Relaxed structures from a DFT study of interstitial H at the extrinsic stacking fault on (111) in SiC (F-43m)

They can include metastable forms and reference structures, such as a clean host or a free molecule. Learned potentials proposed many of the starting structures, and made any amorphous part.

A guest at one site (C120HSi120, charge +1), relaxed in r2SCAN:
241
Lattice="9.2414 -5.3355 0 0 10.671 0 0 0 25.1666" pbc="T T T"
C 7.702 -2.672 1.875
C 3.082 -0.005 1.875
C 6.163 -0.004 1.875
C 1.542 2.663 1.875
C 4.623 2.663 1.875
C 7.703 2.663 1.875
C 0.002 5.331 1.875
C 3.082 5.331 1.875
C 6.163 5.331 1.875
C 1.542 7.998 1.875
C 4.622 7.998 1.875
C 0.002 10.667 1.875
Si 4.622 -0.894 2.498
Si 7.703 -0.894 2.499
Si 0.001 1.774 2.498
Si 3.082 1.774 2.498
Si 6.163 1.774 2.498
Si 1.542 4.442 2.499
Si 4.622 4.442 2.499
Si 7.703 4.442 2.499
Si 0.002 7.109 2.499
Si 3.082 7.109 2.499
Si 6.162 7.109 2.499
Si 1.542 9.777 2.498
C 4.622 -0.895 4.389
C 7.702 -0.894 4.39
C 0.001 1.774 4.389
C 3.082 1.773 4.389
C 6.163 1.774 4.389
C 1.542 4.441 4.39
C 4.623 4.441 4.39
C 7.704 4.441 4.39
C 0.002 7.109 4.391
C 3.082 7.107 4.39
C 6.162 7.109 4.391
C 1.542 9.776 4.389
Si 6.162 -1.784 5.011
Si 1.541 0.884 5.008
Si 4.623 0.884 5.008
Si 7.703 0.884 5.012
Si 0.001 3.552 5.01
Si 3.082 3.552 5.01
Si 6.164 3.552 5.01
Si 1.542 6.219 5.013
Si 4.622 6.219 5.013
Si 7.703 6.219 5.012
Si 0.002 8.887 5.011
Si 3.082 8.885 5.008
C 6.162 -1.785 6.905
C 1.541 0.882 6.902
C 4.623 0.882 6.902
C 7.703 0.884 6.905
C -0.001 3.552 6.904
C 3.082 3.551 6.905
C 6.165 3.552 6.903
C 1.542 6.218 6.907
C 4.622 6.218 6.907
C 7.703 6.219 6.905
C 0.003 8.887 6.905
C 3.082 8.883 6.901
Si 7.701 -2.673 7.525
Si 3.082 -0.012 7.51
Si 6.164 -0.007 7.524
Si 1.538 2.662 7.516
Si 4.626 2.662 7.516
Si 7.705 2.662 7.525
Si 0.001 5.33 7.526
Si 3.082 5.329 7.528
Si 6.163 5.33 7.526
Si 1.542 7.997 7.526
Si 4.622 7.997 7.526
Si 0.001 10.664 7.524
C 7.701 -2.673 9.419
C 3.082 -0.02 9.405
C 6.163 -0.007 9.419
C 1.539 2.658 9.414
C 4.626 2.658 9.414
C 7.705 2.662 9.419
C 0.001 5.329 9.421
C 3.082 5.327 9.426
C 6.163 5.329 9.421
C 1.543 7.998 9.421
C 4.622 7.998 9.421
C 0.001 10.664 9.419
Si 9.235 -3.566 10.039
Si 4.625 -0.896 10.043
Si 7.703 -0.896 10.048
Si 3.082 1.75 9.967
Si 6.17 1.77 10.039
Si 1.537 4.44 10.043
Si 4.628 4.44 10.043
Si 7.703 4.439 10.048
Si 0.004 7.109 10.047
Si 3.082 7.108 10.049
Si 6.16 7.109 10.047
Si 1.539 9.775 10.043
H 3.08 2.92 11.82
C 9.211 -3.573 11.94
C 1.55 -0.87 11.944
C 4.614 -0.87 11.944
C 7.704 -0.894 11.945
C 3.083 1.814 11.9
C 6.195 1.763 11.94
C 7.702 4.442 11.945
C 0.013 7.116 11.944
C 3.082 7.11 11.945
C 6.151 7.116 11.944
C 1.536 4.43 11.952
C 4.628 4.43 11.952
Si 7.68 -2.667 12.578
Si 3.082 -0.019 12.599
Si 6.172 -0.01 12.579
Si 9.238 0.006 12.578
Si 1.415 2.674 12.622
Si 4.749 2.674 12.622
Si 7.726 2.668 12.578
Si 3.082 5.339 12.586
Si 6.168 5.341 12.578
Si 9.234 5.326 12.58
Si 1.549 8.005 12.576
Si 4.615 8.005 12.576
C 4.62 -2.666 14.458
C 7.7 -2.669 14.46
C 3.082 0.013 14.46
C 6.164 -0.002 14.461
C 1.535 2.662 14.47
C 4.63 2.662 14.47
C 7.706 2.667 14.46
C 0.002 5.336 14.46
C 3.082 5.334 14.462
C 6.163 5.336 14.46
C 1.544 8.005 14.458
C 0 10.669 14.461
Si 7.702 -4.446 15.101
Si 6.161 -1.78 15.101
Si 9.23 -1.773 15.109
Si 1.533 0.883 15.109
Si 4.631 0.883 15.108
Si 7.704 0.889 15.101
Si 3.082 3.561 15.098
Si 6.175 3.563 15.109
Si 1.541 6.226 15.1
Si 4.623 6.226 15.1
Si 0.003 8.891 15.101
Si 3.082 8.89 15.099
C 7.703 -4.447 16.987
C 3.082 -1.777 16.984
C 6.162 -1.78 16.987
C 1.541 0.887 16.989
C 4.623 0.887 16.989
C 7.703 0.888 16.987
C 0.001 3.557 16.989
C 3.082 3.554 16.982
C 6.164 3.556 16.989
C 1.542 6.224 16.986
C 4.622 6.224 16.986
C 0.002 8.891 16.987
Si 4.622 -2.668 17.618
Si 7.701 -2.67 17.62
Si 3.082 -0.001 17.621
Si 6.164 -0.002 17.62
Si 1.541 2.666 17.619
Si 4.623 2.666 17.619
Si 7.704 2.666 17.62
Si 0.002 5.336 17.619
Si 3.082 5.335 17.616
Si 6.162 5.336 17.619
Si 1.542 8.003 17.618
Si 0 10.669 17.62
C 7.703 -2.67 19.5
C 3.082 -0.002 19.5
C 6.163 -0.002 19.5
C 1.542 2.666 19.498
C 4.622 2.666 19.498
C 7.703 2.666 19.5
C 0.002 5.334 19.499
C 3.082 5.333 19.497
C 6.162 5.334 19.499
C 1.542 8.002 19.498
C 4.622 8.002 19.498
C 0.001 10.669 19.5
Si 4.622 -0.892 20.131
Si 7.703 -0.891 20.131
Si 0.001 1.776 20.13
Si 3.082 1.777 20.13
Si 6.163 1.776 20.13
Si 1.542 4.444 20.13
Si 4.622 4.444 20.13
Si 7.703 4.444 20.131
Si 0.002 7.112 20.131
Si 3.082 7.112 20.129
Si 6.162 7.112 20.131
Si 1.542 9.779 20.131
C 4.622 -0.892 22.014
C 7.703 -0.892 22.014
C 0.002 1.776 22.013
C 3.082 1.776 22.013
C 6.162 1.776 22.013
C 1.542 4.443 22.013
C 4.622 4.443 22.013
C 7.703 4.444 22.014
C 0.002 7.111 22.014
C 3.082 7.111 22.013
C 6.162 7.111 22.014
C 1.542 9.779 22.014
Si 6.163 -1.781 22.642
Si 1.542 0.886 22.642
Si 4.622 0.886 22.642
Si 7.703 0.887 22.642
Si 0.002 3.554 22.642
Si 3.082 3.554 22.642
Si 6.163 3.554 22.642
Si 1.542 6.222 22.642
Si 4.622 6.222 22.642
Si 7.703 6.222 22.642
Si 0.002 8.89 22.642
Si 3.082 8.889 22.642
C 6.163 -1.782 24.528
C 1.542 0.886 24.527
C 4.622 0.886 24.527
C 7.703 0.886 24.528
C 0.002 3.553 24.528
C 3.082 3.553 24.528
C 6.163 3.553 24.528
C 1.542 6.221 24.528
C 4.622 6.221 24.528
C 7.703 6.221 24.528
C 0.002 8.889 24.528
C 3.082 8.889 24.528
Si 7.703 -2.671 25.154
Si 3.082 -0.004 25.153
Si 6.163 -0.004 25.153
Si 1.542 2.664 25.154
Si 4.622 2.664 25.154
Si 7.703 2.664 25.154
Si 0.002 5.332 25.154
Si 3.082 5.332 25.154
Si 6.163 5.332 25.154
Si 1.542 7.999 25.154
Si 4.622 7.999 25.154
Si 0.002 10.667 25.153

A guest at one site (C120HSi120, charge +1), relaxed in r2SCAN:
241
Lattice="9.2414 -5.3355 0 0 10.671 0 0 0 25.1666" pbc="T T T"
Si 7.706 -2.667 -0.002
Si 1.545 2.669 -0.002
C 4.625 -2.669 1.884
C 7.706 -2.669 1.884
C 0.005 -0.001 1.884
C 3.086 -0.001 1.884
C 6.166 -0.001 1.884
C 1.545 2.667 1.884
C 4.626 2.667 1.884
C 7.706 2.667 1.884
C 0.005 5.335 1.884
C 3.085 5.335 1.884
C 6.165 5.335 1.884
C 1.545 8.003 1.884
Si 6.166 -3.558 2.509
Si 1.545 -0.89 2.508
Si 4.626 -0.89 2.509
Si 7.706 -0.891 2.509
Si 0.005 1.777 2.509
Si 3.085 1.777 2.509
Si 6.166 1.777 2.509
Si 1.545 4.445 2.509
Si 4.625 4.445 2.509
Si 7.706 4.445 2.508
Si 0.005 7.113 2.508
Si 3.085 7.113 2.509
C 6.166 -3.56 4.398
C 1.545 -0.892 4.398
C 4.626 -0.892 4.398
C 7.706 -0.893 4.398
C 0.005 1.775 4.398
C 3.085 1.775 4.398
C 6.166 1.775 4.398
C 1.545 4.443 4.398
C 4.625 4.443 4.398
C 7.706 4.443 4.398
C 0.005 7.111 4.398
C 3.085 7.111 4.398
Si 7.706 -4.45 5.02
Si 3.086 -1.782 5.02
Si 6.166 -1.782 5.021
Si 1.545 0.886 5.02
Si 4.626 0.886 5.02
Si 7.706 0.885 5.02
Si 0.005 3.554 5.02
Si 3.085 3.554 5.021
Si 6.165 3.554 5.02
Si 1.545 6.221 5.02
Si 4.625 6.222 5.02
Si 0.005 8.889 5.019
C 6.165 -1.784 6.913
C 1.545 0.884 6.913
C 4.627 0.885 6.912
C 7.706 0.883 6.912
C 0.005 3.551 6.913
C 3.086 3.552 6.913
C 6.165 3.552 6.912
C 1.545 6.218 6.912
C 4.624 6.22 6.912
C 7.706 6.219 6.913
C 0.005 8.886 6.912
C 3.085 8.887 6.912
Si 7.705 -2.672 7.531
Si 3.088 -0.005 7.53
Si 6.166 -0.006 7.534
Si 1.546 2.663 7.531
Si 4.626 2.663 7.534
Si 7.705 2.66 7.529
Si 0.005 5.329 7.533
Si 3.085 5.33 7.534
Si 6.163 5.331 7.53
Si 1.546 7.995 7.529
Si 4.625 7.998 7.534
Si 0.005 10.665 7.528
C 7.704 -2.674 9.426
C 3.089 -0.006 9.424
C 6.166 -0.008 9.428
C 1.546 2.662 9.426
C 4.625 2.661 9.427
C 7.705 2.656 9.422
C 0.005 5.328 9.427
C 3.085 5.328 9.428
C 6.162 5.33 9.423
C 1.546 7.992 9.422
C 4.626 7.997 9.427
C 0.005 10.662 9.429
Si 0.005 1.779 10.035
Si 7.693 4.432 10.029
Si 1.558 9.767 10.029
Si 4.628 -0.897 10.055
Si 7.706 -0.895 10.054
Si 3.087 1.772 10.052
Si 6.163 1.769 10.052
Si 1.545 4.44 10.054
Si 4.623 4.439 10.055
Si 0.005 7.105 10.05
Si 3.088 7.104 10.052
Si 6.164 7.108 10.052
C 0.005 1.761 11.947
C 7.686 4.424 11.938
C 0.005 7.105 11.95
C 1.565 9.759 11.938
C 4.624 -0.896 11.954
C 7.707 -0.9 11.954
C 3.088 1.772 11.952
C 6.164 1.768 11.95
C 1.544 4.436 11.954
C 4.627 4.44 11.954
C 3.087 7.104 11.95
C 6.163 7.108 11.952
Si 0.005 10.607 12.391
Si 7.693 -2.672 12.575
Si 3.095 0.001 12.579
Si 6.166 -0.007 12.577
Si 7.701 2.645 12.57
Si 1.558 2.663 12.575
Si 4.629 2.663 12.579
Si 0.005 5.325 12.578
Si 3.085 5.328 12.577
Si 6.156 5.337 12.579
Si 1.55 7.981 12.57
Si 4.622 7.999 12.579
H 0.005 0.938 13.827
C 4.625 -2.666 14.466
C 7.704 -2.673 14.472
C 3.093 0 14.47
C 6.17 0.005 14.465
C 0.005 0.058 14.506
C 1.547 2.662 14.472
C 4.626 2.669 14.466
C 7.706 2.679 14.456
C 0.005 5.335 14.465
C 3.081 5.34 14.465
C 6.158 5.335 14.47
C 1.545 8.015 14.456
Si 3.092 -1.777 15.106
Si 6.162 -1.77 15.106
Si 4.636 0.894 15.107
Si 7.709 0.89 15.103
Si 0.005 3.561 15.113
Si 3.089 3.565 15.106
Si 6.159 3.559 15.106
Si 1.542 6.226 15.103
Si 4.615 6.229 15.107
Si 0.005 8.87 15.083
Si 1.615 0.912 15.166
Si 7.636 6.247 15.166
C 7.696 -4.437 17.022
C 3.087 -1.772 16.993
C 6.166 -1.771 16.994
C 1.555 0.899 17.022
C 4.627 0.895 16.995
C 7.708 0.899 16.991
C 0.005 3.562 16.999
C 3.085 3.565 16.994
C 6.164 3.564 16.993
C 1.543 6.234 16.991
C 4.624 6.231 16.995
C 0.005 8.916 16.967
Si 4.627 -2.662 17.627
Si 7.703 -2.652 17.638
Si 0.005 0.011 17.634
Si 3.097 0.001 17.64
Si 6.168 0.008 17.626
Si 1.548 2.683 17.638
Si 4.624 2.673 17.627
Si 7.704 2.678 17.618
Si 0.005 5.344 17.626
Si 3.083 5.344 17.626
Si 6.154 5.337 17.64
Si 1.547 8.013 17.618
C 4.626 -2.662 19.508
C 7.705 -2.66 19.514
C 0.005 0.005 19.509
C 3.089 0.004 19.515
C 6.167 0.006 19.507
C 1.546 2.675 19.514
C 4.625 2.673 19.508
C 7.709 2.676 19.5
C 0.005 5.342 19.507
C 3.084 5.342 19.507
C 6.162 5.34 19.515
C 1.542 8.012 19.5
Si 6.164 -3.551 20.143
Si 1.546 -0.884 20.141
Si 4.629 -0.885 20.143
Si 7.707 -0.882 20.143
Si 0.005 1.785 20.143
Si 3.087 1.784 20.143
Si 6.167 1.785 20.137
Si 1.545 4.454 20.143
Si 4.622 4.451 20.143
Si 7.705 4.451 20.141
Si 0.005 7.12 20.137
Si 3.084 7.12 20.137
C 6.165 -3.553 22.024
C 1.545 -0.886 22.022
C 4.627 -0.886 22.024
C 7.706 -0.885 22.024
C 0.005 1.782 22.024
C 3.086 1.782 22.024
C 6.167 1.783 22.02
C 4.624 4.45 22.024
C 7.706 4.45 22.022
C 1.545 4.451 22.024
C 0.005 7.119 22.02
C 3.084 7.119 22.02
Si 7.706 -4.443 22.653
Si 3.086 -1.775 22.652
Si 6.167 -1.775 22.654
Si 1.545 0.892 22.653
Si 4.627 0.893 22.652
Si 7.706 0.893 22.652
Si 0.005 3.561 22.653
Si 3.085 3.56 22.654
Si 6.165 3.56 22.652
Si 1.545 6.229 22.652
Si 4.624 6.228 22.652
Si 0.005 8.896 22.652
C 7.706 -4.445 24.537
C 3.085 -1.777 24.536
C 6.166 -1.777 24.538
C 1.545 0.89 24.537
C 4.626 0.891 24.536
C 7.706 0.891 24.536
C 0.005 3.558 24.537
C 3.085 3.558 24.538
C 6.166 3.559 24.536
C 1.545 6.227 24.536
C 4.625 6.227 24.536
C 0.005 8.894 24.536
Si 4.626 -2.667 25.164
Si 0.005 0.001 25.164
Si 3.086 0.001 25.164
Si 6.166 0.001 25.164
Si 4.626 2.669 25.164
Si 7.706 2.669 25.164
Si 0.005 5.337 25.164
Si 3.085 5.337 25.164
Si 6.165 5.337 25.164
Si 1.545 8.005 25.164

A guest at one site (C120HSi120, charge +1), relaxed in r2SCAN:
241
Lattice="9.2414 -5.3355 0 0 10.671 0 0 0 25.1666" pbc="T T T"
C 7.699 -2.668 1.878
C 3.078 0 1.877
C 6.158 0 1.877
C 9.239 0 1.878
C 1.538 2.667 1.877
C 4.618 2.667 1.877
C 7.699 2.667 1.877
C 3.078 5.335 1.877
C 6.159 5.335 1.877
C 9.239 5.335 1.877
C 1.538 8.003 1.878
C 4.618 8.003 1.878
Si 9.239 -3.557 2.506
Si 4.618 -0.89 2.506
Si 7.698 -0.89 2.506
Si 3.078 1.778 2.506
Si 6.158 1.778 2.506
Si 9.239 1.778 2.506
Si 1.538 4.446 2.506
Si 4.618 4.446 2.506
Si 7.699 4.446 2.506
Si 3.078 7.113 2.506
Si 6.158 7.113 2.506
Si 1.538 9.781 2.506
C 9.238 -3.558 4.392
C 4.617 -0.89 4.392
C 7.698 -0.89 4.392
C 3.077 1.778 4.392
C 6.158 1.778 4.392
C 9.238 1.778 4.392
C 1.537 4.445 4.392
C 4.618 4.445 4.392
C 7.698 4.445 4.392
C 3.077 7.113 4.392
C 6.158 7.113 4.392
C 1.537 9.781 4.392
Si 6.158 -1.779 5.018
Si 9.238 -1.779 5.018
Si 1.537 0.888 5.018
Si 4.617 0.888 5.018
Si 7.698 0.888 5.018
Si 3.077 3.556 5.018
Si 6.158 3.556 5.018
Si 9.238 3.556 5.018
Si 1.537 6.224 5.018
Si 4.617 6.224 5.018
Si 7.698 6.224 5.018
Si 3.077 8.892 5.018
C 6.157 -1.78 6.906
C 9.237 -1.78 6.906
C 1.536 0.888 6.906
C 4.617 0.888 6.907
C 7.697 0.888 6.906
C 3.077 3.556 6.907
C 6.157 3.556 6.906
C 9.237 3.556 6.906
C 1.536 6.223 6.906
C 4.617 6.224 6.906
C 7.697 6.224 6.906
C 3.077 8.891 6.906
Si 7.697 -2.669 7.529
Si 3.077 -0.001 7.529
Si 6.157 -0.001 7.53
Si 9.237 -0.001 7.529
Si 1.536 2.667 7.529
Si 4.617 2.667 7.53
Si 7.697 2.666 7.529
Si 3.077 5.334 7.53
Si 6.156 5.334 7.529
Si 9.237 5.334 7.529
Si 1.536 8.002 7.529
Si 4.617 8.002 7.529
C 7.696 -2.669 9.42
C 3.076 -0.002 9.42
C 6.157 -0.001 9.42
C 9.237 -0.001 9.42
C 1.536 2.667 9.42
C 4.616 2.666 9.421
C 7.696 2.665 9.42
C 3.076 5.334 9.42
C 6.155 5.334 9.42
C 9.236 5.334 9.419
C 1.536 8.001 9.42
C 4.616 8.001 9.42
Si 9.236 -3.558 10.044
Si 4.617 -0.892 10.045
Si 7.696 -0.891 10.047
Si 3.076 1.777 10.045
Si 6.156 1.777 10.048
Si 9.236 1.777 10.046
Si 1.536 4.446 10.045
Si 4.616 4.444 10.048
Si 7.695 4.444 10.044
Si 3.076 7.112 10.047
Si 6.156 7.112 10.046
Si 1.536 9.779 10.044
C 9.235 -3.559 11.942
C 4.618 -0.893 11.943
C 7.696 -0.891 11.945
C 3.075 1.776 11.945
C 6.155 1.776 11.947
C 9.236 1.777 11.944
C 1.535 4.447 11.943
C 4.615 4.444 11.947
C 7.693 4.442 11.941
C 3.076 7.112 11.945
C 6.156 7.111 11.944
C 1.535 9.779 11.942
Si 9.231 5.33 12.547
Si 7.695 -2.669 12.561
Si 3.078 -0.005 12.553
Si 6.156 -0.002 12.563
Si 9.236 0 12.562
Si 1.534 2.67 12.553
Si 4.615 2.666 12.565
Si 7.696 2.666 12.563
Si 3.075 5.334 12.563
Si 6.155 5.333 12.563
Si 1.535 8 12.561
Si 4.616 8 12.562
C 9.224 5.326 14.443
C 7.695 -2.67 14.456
C 3.073 -0.007 14.452
C 6.156 -0.003 14.458
C 9.235 0 14.456
C 1.53 2.667 14.452
C 4.613 2.664 14.463
C 7.696 2.667 14.458
C 3.074 5.334 14.458
C 6.156 5.333 14.458
C 1.534 8 14.456
C 4.617 8 14.456
Si 1.515 0.876 15.004
Si 6.155 -1.781 15.085
Si 9.23 -1.775 15.077
Si 4.618 0.883 15.08
Si 7.696 0.89 15.084
Si 3.073 3.559 15.08
Si 6.156 3.555 15.086
Si 9.237 3.552 15.08
Si 1.534 6.223 15.085
Si 4.618 6.221 15.084
Si 7.694 6.225 15.08
Si 3.077 8.882 15.077
C 1.57 0.908 16.938
H 2.53 1.459 16.859
C 7.722 -4.443 16.982
C 6.156 -1.779 16.983
C 9.211 -1.757 16.978
C 4.609 0.877 16.99
C 7.697 0.902 16.982
C 3.064 3.555 16.99
C 6.157 3.556 16.983
C 1.537 6.222 16.983
C 4.629 6.217 16.982
C 0.013 8.91 16.982
C 3.083 8.857 16.978
Si 7.688 -2.664 17.618
Si 6.169 -0.001 17.616
Si 9.23 0.021 17.616
Si 4.624 2.671 17.624
Si 7.698 2.676 17.615
Si 3.083 5.344 17.616
Si 6.166 5.331 17.615
Si 9.225 5.327 17.637
Si 1.536 7.991 17.618
Si 4.633 7.984 17.616
Si 3.149 -0.106 17.66
Si 1.482 2.781 17.659
C 7.698 -2.666 19.5
C 0.011 0.007 19.499
C 3.08 -0.008 19.509
C 6.161 0.001 19.499
C 9.239 0.004 19.499
C 1.532 2.673 19.508
C 4.62 2.668 19.5
C 7.702 2.672 19.497
C 3.081 5.337 19.499
C 6.164 5.336 19.497
C 1.539 8.002 19.5
C 4.622 8.001 19.499
Si 9.232 -3.552 20.143
Si 4.632 -0.897 20.143
Si 7.7 -0.887 20.135
Si 3.084 1.781 20.132
Si 6.163 1.779 20.134
Si 9.239 1.78 20.136
Si 4.622 4.449 20.134
Si 7.699 4.446 20.134
Si 1.538 4.461 20.143
Si 3.081 7.114 20.135
Si 6.16 7.112 20.136
Si 1.539 9.772 20.143
C 6.16 -3.557 22.016
C 9.24 -3.556 22.017
C 4.621 -0.89 22.018
C 7.7 -0.889 22.016
C 3.078 1.778 22.01
C 6.16 1.779 22.014
C 9.24 1.779 22.016
C 1.539 4.448 22.018
C 4.62 4.447 22.014
C 7.703 4.448 22.013
C 3.079 7.114 22.016
C 1.539 9.781 22.017
Si 7.699 -4.446 22.65
Si 1.539 0.889 22.649
Si 4.62 0.89 22.647
Si 7.7 0.89 22.649
Si 3.08 3.558 22.647
Si 6.161 3.558 22.647
Si 9.24 3.556 22.65
Si 4.62 6.225 22.649
Si 6.162 -1.779 22.65
Si 9.239 -1.777 22.65
Si 1.539 6.227 22.65
Si 3.08 8.891 22.65
C 7.7 -4.446 24.53
C 3.079 -1.779 24.53
C 6.159 -1.779 24.531
C 9.24 -1.778 24.53
C 1.539 0.889 24.529
C 4.619 0.89 24.528
C 7.699 0.889 24.53
C 3.079 3.557 24.528
C 6.16 3.557 24.528
C 9.24 3.557 24.53
C 1.538 6.225 24.531
C 4.619 6.225 24.53
Si 9.24 -5.336 25.161
Si 7.699 -2.668 25.161
Si 3.079 0 25.16
Si 6.159 0 25.16
Si 9.239 0 25.161
Si 1.539 2.668 25.16
Si 4.619 2.668 25.16
Si 7.699 2.668 25.161
Si 3.079 5.335 25.16
Si 6.159 5.335 25.161
Si 1.538 8.003 25.161
Si 4.619 8.003 25.161
